Relaxed structures from a DFT study of interstitial H near the interface of monoclinic HfO2(001) on amorphous SiO2

They can include metastable forms and reference structures, such as a clean host or a free molecule. Learned potentials proposed many of the starting structures, and made any amorphous part.

A periodic cell (HHf100O356Si78, net moment 1 μB), relaxed in HSE06:
535
Lattice="11.5873 11.5557 0 -11.3424 11.5557 0 0 0 26.6217" pbc="T T T"
O -0.967 1.839 0.107
O 0.525 4.09 0.053
O 2.876 8.661 0.105
O -3.525 8.845 0.11
O 7.936 8.847 0.11
O -8.013 11.335 0.093
O 3.456 11.337 0.11
O -0.853 13.394 0.095
O 0.642 15.643 0.053
O 3 20.211 0.086
O 1.188 6.745 0.225
O 1.302 18.3 0.208
O -5.204 15.728 0.308
O 6.28 15.719 0.311
O -1.828 5.307 0.532
O 0.585 9.315 0.527
O -8.565 13.866 0.512
O 2.905 13.865 0.522
O -1.716 16.864 0.525
O 0.71 20.872 0.507
O -3.89 11.825 0.616
O 7.582 11.822 0.616
O 5.467 7.038 0.74
Hf -5.776 11.415 0.677
Hf 5.691 11.42 0.675
O -6.01 7.028 0.755
Hf 3.562 6.799 0.929
Hf 3.667 18.347 0.943
Hf -1.472 9.031 0.985
Hf -1.344 20.577 0.969
Hf 0.782 2.241 1.224
Hf 0.894 13.787 1.227
Hf -3.6 16.064 1.245
Hf -3.71 4.494 1.254
Hf -2.221 12.367 1.405
Hf 9.247 12.353 1.408
Hf -6.627 14.762 1.388
Hf 4.842 14.763 1.391
Hf -9.061 10.107 1.549
Hf 0.119 5.594 1.584
Hf 2.391 10.123 1.571
Hf 0.248 17.15 1.582
Hf -4.648 8 1.68
Hf 6.816 8.014 1.686
O 3.605 4.926 1.761
O -10.149 11.881 1.778
O 1.307 11.876 1.784
O 8.436 14.248 1.816
O -3.057 14.261 1.802
O 3.734 16.473 1.75
O -5.611 9.743 1.891
O 5.837 9.749 1.899
O -0.829 7.367 2.026
O -0.714 18.923 2.001
O -1.365 10.706 2.396
O 10.129 10.697 2.398
O -5.887 13.019 2.36
O 5.59 13.006 2.359
O 0.903 3.788 2.543
O -3.72 6.175 2.467
O 1.034 15.34 2.54
O -3.613 17.74 2.468
O 3.274 8.35 2.583
O -8.185 8.364 2.562
O -0.642 1.755 2.743
O -2.853 8.667 2.728
O 8.614 8.677 2.718
O -0.549 13.331 2.714
O 1.654 6.277 2.841
O -7.615 10.969 2.785
O 3.837 10.96 2.817
O -5.061 15.595 2.824
O 6.43 15.58 2.827
O 1.792 17.835 2.822
O -1.143 5.124 3.234
O -7.809 14.421 3.225
O 3.706 14.445 3.232
O -1.024 16.693 3.214
O 1.239 9.739 3.293
O -3.219 12.141 3.276
O 8.266 12.117 3.282
O 1.371 21.302 3.27
O -5.584 7.584 3.491
O 5.86 7.589 3.49
Hf 2.618 4.623 3.695
Hf -1.977 6.969 3.715
Hf -6.641 9.352 3.746
Hf -11.125 11.564 3.654
Hf 0.312 11.571 3.689
Hf -4.209 13.871 3.684
Hf 7.269 13.85 3.69
Hf 2.731 16.18 3.698
Hf -1.849 18.531 3.706
Hf 4.828 9.362 3.76
Hf -7.373 12.616 4.029
Hf 4.096 12.635 4.028
Hf 1.763 7.92 4.099
Hf -2.833 10.329 4.077
Hf 8.676 10.305 4.096
Hf -0.488 14.918 4.145
Hf 1.887 19.492 4.129
Hf -0.608 3.361 4.163
Hf -5.161 5.688 4.173
Hf -5.034 17.257 4.18
O 2.067 12.451 4.339
O -9.408 12.358 4.411
O -2.608 3.039 4.513
O 4.303 5.408 4.492
O -4.83 10.031 4.462
O 6.664 10.025 4.461
O -2.513 14.642 4.486
O 4.434 16.954 4.48
O -0.242 7.58 4.608
O -0.119 19.125 4.564
O -1.003 10.491 5.046
O 10.552 10.567 5.046
O -5.487 12.885 5.034
O 5.999 12.873 5.038
O 1.308 3.663 5.106
O -3.262 5.917 5.119
O 1.422 15.206 5.1
O -3.138 17.505 5.116
O -7.826 8.255 5.159
O 3.575 8.284 5.196
O -0.306 1.482 5.343
O -0.279 13.104 5.293
O 2.048 6.125 5.436
O -2.561 8.35 5.384
O -7.095 10.73 5.35
O 4.407 10.723 5.372
O 6.721 15.332 5.389
O -4.754 15.353 5.388
O 2.18 17.638 5.414
O -2.384 19.949 5.376
H 1.071 10.179 5.611
O 1.301 9.235 5.878
O -3.199 11.309 5.919
O 8.294 11.308 5.918
O -7.75 13.615 5.898
O 3.719 13.59 5.901
O -0.856 15.96 5.946
O 1.485 20.531 5.919
O -0.971 4.397 5.962
O -5.528 6.583 6.05
O 5.947 6.617 6.05
Hf 1.686 13.222 6.236
Hf 1.598 1.744 6.288
Hf -2.991 4.054 6.349
Hf -5.184 10.96 6.297
Hf 6.316 10.965 6.297
Hf -2.858 15.609 6.338
Hf -0.484 20.169 6.347
Hf 3.927 6.357 6.388
Hf -0.743 8.605 6.365
Hf 4.033 17.906 6.377
Hf -8.36 9.656 6.744
Hf -1.414 11.965 6.689
Hf 10.038 11.979 6.715
Hf -6.023 14.308 6.717
Hf 5.427 14.297 6.714
Hf 0.768 5.076 6.794
Hf -3.808 7.324 6.8
Hf 3.223 9.675 6.825
Hf 0.893 16.595 6.782
Hf -3.635 18.905 6.79
O -9.328 11.45 7.041
O 4.365 4.537 7.146
O -4.763 9.117 7.106
O 6.731 9.126 7.117
O 2.268 11.45 7.115
O -2.367 13.791 7.125
O 9.096 13.791 7.137
O 4.48 16.081 7.14
O -0.133 6.887 7.25
O -0.024 18.404 7.234
O -0.59 10.248 7.647
O -0.461 21.834 7.646
O 1.646 3.362 7.713
O -5.141 12.604 7.658
O 6.33 12.6 7.664
O 1.755 14.879 7.706
O -2.898 5.652 7.776
O 4.038 7.945 7.794
O -7.473 7.954 7.766
O -2.771 17.207 7.764
O -6.684 10.516 7.936
O 0.232 12.797 7.936
O 0.107 1.291 7.953
O 2.453 5.918 8.047
O -2.135 8.184 8.031
O 4.82 10.497 7.964
O -4.322 15.172 7.99
O 7.144 15.175 7.998
O 2.566 17.46 8.038
O -1.982 19.745 8.036
O 2.004 9.261 8.481
O -2.513 11.626 8.502
O 8.948 11.632 8.516
O -7.068 13.985 8.534
O 4.401 13.976 8.543
O 2.131 20.856 8.509
O -0.311 4.714 8.62
O -0.191 16.248 8.613
O -4.817 7.022 8.685
O 6.684 7.024 8.687
Hf -5.806 8.804 8.943
Hf -10.372 11.112 8.876
Hf 1.105 11.093 8.877
Hf -3.421 13.416 8.888
Hf 8.035 13.424 8.903
Hf 3.327 4.204 8.977
Hf 5.702 8.786 8.973
Hf 3.436 15.748 8.966
Hf -1.234 6.51 9.079
Hf -1.105 18.057 9.062
Hf -6.638 12.152 9.284
Hf 4.827 12.154 9.302
Hf 0.16 2.895 9.376
Hf -4.37 5.195 9.443
Hf -2.092 9.836 9.359
Hf 9.39 9.83 9.361
Hf 0.292 14.431 9.357
Hf -4.234 16.746 9.433
Hf 2.497 7.54 9.474
Hf 2.61 19.102 9.45
O -4.077 9.528 9.729
O 7.412 9.525 9.75
O -8.635 11.813 9.666
O 2.843 11.758 9.71
O -1.826 2.439 9.87
O 0.532 7.089 9.938
O -1.697 13.974 9.863
O -6.243 16.443 9.866
O 5.213 16.434 9.864
O 0.652 18.65 9.922
O -0.206 10.123 10.199
O -4.754 12.392 10.25
O -0.08 21.689 10.204
O 2.021 3.18 10.306
O 6.711 12.396 10.26
O 2.147 14.716 10.303
O -2.503 5.375 10.402
O -7.044 7.73 10.391
O 4.436 7.727 10.407
O -2.374 16.918 10.389
O -6.328 10.223 10.515
O 5.159 10.216 10.536
O 0.598 12.532 10.539
O -3.997 14.836 10.524
O 7.462 14.841 10.538
O 0.468 0.994 10.551
O 2.84 5.597 10.641
O 2.952 17.145 10.632
O -1.768 7.907 10.729
O -1.642 19.458 10.735
O 2.118 8.84 11.105
O -2.496 10.947 11.129
O 8.979 10.954 11.14
O -7.022 13.178 11.064
O 4.442 13.172 11.075
O 2.233 20.379 11.107
O -0.083 15.41 11.242
O -0.21 3.87 11.255
O -4.753 6.112 11.519
Hf 2.444 12.749 11.539
Hf -9.018 12.763 11.526
O -4.619 17.668 11.52
Hf -2.244 3.62 11.591
Hf 4.721 5.917 11.632
Hf -4.405 10.451 11.602
Hf 7.076 10.451 11.621
Hf -2.116 15.17 11.575
Hf 4.828 17.468 11.624
Hf 0.117 8.247 11.714
Hf 0.239 19.792 11.713
Hf -0.709 11.529 11.824
Hf 10.764 11.527 11.837
Hf -5.207 13.75 11.788
Hf 6.256 13.749 11.803
Hf -7.615 9.457 11.899
Hf 3.86 9.467 11.913
Hf 1.558 4.59 12.035
Hf 1.677 16.134 12.027
O -8.443 11.134 12.339
Hf -3.055 7.023 12.387
O -3.938 8.753 12.373
O 7.54 8.753 12.391
O 3.041 11.141 12.383
Hf -2.925 18.576 12.391
O -6.327 15.408 12.491
O 5.135 15.404 12.496
O 1.469 6.874 12.576
O 1.585 18.414 12.573
O -0.453 9.835 12.708
O -0.32 21.383 12.708
O 2.546 2.888 12.845
O -1.704 13.194 12.794
O 9.764 13.205 12.801
O 2.666 14.437 12.848
O -4.136 12.22 12.874
O 7.335 12.225 12.885
O -7.462 7.698 12.998
O 4.01 7.707 13.008
O -3.723 14.618 13.033
O 7.741 14.623 13.045
O -2.114 4.94 13.089
O -6.009 10.502 13.087
O 5.47 10.5 13.101
O 0.815 12.197 13.145
O -1.988 16.488 13.077
O -0.979 7.065 13.175
O -10.648 12.201 13.159
O -0.855 18.614 13.185
O 3.29 5.386 13.273
O 3.41 16.935 13.269
Si -7.341 14.657 13.54
Si 4.12 14.655 13.546
Si 2.722 6.878 13.594
O 4.904 13.149 13.607
O -6.558 13.151 13.593
Si -3.092 13.253 13.64
O 0.595 16.318 13.648
Si 2.838 18.426 13.589
O 0.474 4.778 13.653
Si 8.377 13.259 13.651
Si -0.878 5.577 13.939
Si -0.755 17.12 13.936
Si -6.309 11.606 14.232
Si 5.158 11.602 14.245
O 1.601 9.81 14.268
O 1.727 21.369 14.272
O -3.387 6.926 14.367
O -3.269 18.462 14.369
Si -10.64 11.271 14.471
Si 0.827 11.27 14.462
O 2.305 7.398 15.071
O -0.675 11.011 15.063
O 3.933 11.039 15.091
O 10.783 11.006 15.059
O -7.548 11.066 15.072
O -7.447 15.061 15.055
O 4.013 15.064 15.06
O 2.426 18.952 15.065
O -3.144 13.232 15.263
O 8.324 13.238 15.274
O -5.207 11.805 15.383
O 6.263 11.81 15.391
O -1.055 5.372 15.538
Si 1.612 8.79 15.539
O -0.936 16.91 15.535
Si 1.744 20.347 15.541
O -2.499 9.103 15.567
O 8.977 9.083 15.554
O -9.84 11.947 15.727
O 1.64 11.956 15.706
Si -3.234 7.655 15.777
Si -3.109 19.197 15.774
O 0.067 8.634 15.956
Si -1.109 9.764 16.015
O 0.203 20.199 15.975
Si -0.987 21.315 16.013
Si -4.451 12.941 16.229
Si 7.015 12.946 16.238
Si -8.565 11.122 16.305
Si 2.896 11.119 16.307
O -4.69 7.85 16.424
O 6.779 7.853 16.422
O -5.338 14.296 16.433
O 6.123 14.299 16.437
Si -6.733 15.138 16.487
Si 4.727 15.136 16.491
O -8.993 9.589 16.677
O 2.446 9.593 16.683
O 4.771 5.159 16.77
O 4.892 16.712 16.779
O -2.429 6.88 16.982
O -2.308 18.422 16.981
Si -1.205 5.836 17.076
Si -1.083 17.377 17.072
O -1.219 10.312 17.513
O 10.218 10.313 17.507
O -7.803 14.523 17.515
O 3.656 14.519 17.518
O 0.16 6.549 17.569
O -7.936 11.877 17.571
O 3.52 11.874 17.575
O 0.283 18.091 17.561
O -6.886 7.706 17.66
O 4.582 7.71 17.655
O -4.134 12.331 17.69
O 7.327 12.339 17.7
Si -5.377 8.314 17.791
Si 6.091 8.317 17.787
Si 4.205 6.151 17.925
O -5.142 9.899 17.877
O 6.329 9.902 17.877
Si 4.326 17.703 17.933
O 2.628 5.997 18.129
O 2.749 17.549 18.135
O -1.444 4.673 18.221
O -1.321 16.217 18.221
Si -8.263 13.249 18.374
Si 3.195 13.246 18.378
O 1.507 1.722 18.699
Si -4.427 11.084 18.713
Si 7.035 11.088 18.718
O 1.622 13.273 18.704
Si 1.205 6.363 18.777
Si 1.323 17.915 18.774
Si -1.395 10.585 19.078
Si 10.063 10.591 19.073
O 4.984 5.66 19.249
O -4.806 7.694 19.189
O 6.66 7.695 19.186
O 5.106 17.215 19.258
O -2.992 10.694 19.37
O 8.47 10.706 19.382
O -0.598 11.931 19.449
O 10.872 11.935 19.43
O 1.327 7.714 19.632
O 1.438 19.271 19.623
Si -0.75 4.377 19.69
O 0.658 5.176 19.725
O -7.363 13.286 19.696
O 4.094 13.283 19.7
Si -0.63 15.929 19.692
O 0.777 16.731 19.726
Si 0.39 1.47 19.847
O -0.712 9.389 19.936
O -5.507 11.396 19.869
O 5.949 11.392 19.871
Si 0.51 13.023 19.858
O -0.594 20.95 19.927
O -0.444 2.832 19.999
O -0.323 14.386 20.009
Si -5.32 6.433 20.057
Si 6.144 6.434 20.051
O -4.081 5.454 20.326
O -3.962 17.007 20.321
Si 0.732 8.914 20.505
O -9.641 10.118 20.452
O 1.826 10.119 20.462
Si 0.849 20.473 20.495
Si -6.518 12.344 20.686
Si 4.943 12.343 20.691
O -1.67 4.862 20.931
O -1.55 16.42 20.93
O -10.154 12.55 21.195
O 1.312 12.55 21.205
O -6 6.829 21.482
O 5.461 6.829 21.475
O -7.659 11.542 21.549
O -5.509 13.274 21.521
O 5.958 13.276 21.517
Si -3.136 5.013 21.557
Si -9.262 11.232 21.58
Si 2.202 11.233 21.591
O 3.806 11.544 21.561
Si -3.017 16.571 21.554
O -6.115 15.758 21.984
O 5.352 15.759 21.988
O 0.673 20.034 22.048
O 0.562 8.472 22.058
O -3.594 15.152 22.149
O 7.873 15.15 22.151
Si -5.095 14.563 22.375
Si 6.371 14.561 22.375
Si 5.03 5.707 22.558
Si 5.156 17.262 22.565
O -3.17 6.191 22.693
O -3.054 17.751 22.686
O -9.745 10.605 23.016
O 1.719 10.604 23.026
O 3.536 5.829 23.093
O 3.663 17.383 23.101
Si 0.751 9.328 23.414
Si 0.871 20.889 23.404
O -5.349 17.405 23.848
O -5.465 5.846 23.854
O -0.689 9.804 23.947
O -5.286 14.042 23.905
O 6.177 14.036 23.904
O -0.563 21.374 23.945
Si -4.071 6.613 23.989
Si -3.953 18.169 23.985
O -4.344 8.175 24.253
O 7.117 8.176 24.252
O -1.195 12.247 24.326
O 10.256 12.259 24.333
O -0.229 2.986 24.42
O 1.7 4.687 24.36
O -0.098 14.536 24.413
O 1.824 16.242 24.364
Si 3.211 5.181 24.55
O -3.181 10.414 24.494
O 8.284 10.412 24.494
O 1.336 8.414 24.61
O -7.814 12.994 24.589
O 3.65 12.99 24.598
Si 3.335 16.735 24.557
O 1.456 19.966 24.593
O -0.76 5.502 24.763
Si -1.652 10.761 24.799
Si 9.81 10.767 24.799
O -0.642 17.049 24.758
Si -6.54 13.996 24.9
Si 4.925 13.992 24.901
O 4.256 15.449 24.929
O -7.212 15.452 24.925
Si 0.327 4.361 25.066
Si 0.449 15.912 25.066
Si -0.37 1.614 25.21
Si -0.243 13.165 25.205
O -3.319 6.036 25.307
Si -4.187 9.419 25.295
Si 7.276 9.418 25.294
O -3.203 17.586 25.299
O 3.446 6.23 25.696
O -5.517 10.204 25.715
O 5.947 10.205 25.715
O -10.212 12.637 25.677
O 1.255 12.636 25.686
O 3.569 17.783 25.703
Si -1.782 6.219 25.781
Si -1.664 17.77 25.773
O -1.318 7.719 26.026
Si -8.577 12.66 25.982
Si 2.89 12.66 25.994
O -1.206 19.276 26.005
Si 1.379 8.227 26.208
Si 1.503 19.779 26.19
O -1.49 10.76 26.415
O 9.975 10.765 26.415
O -6.138 13.397 26.37
O 5.333 13.393 26.371
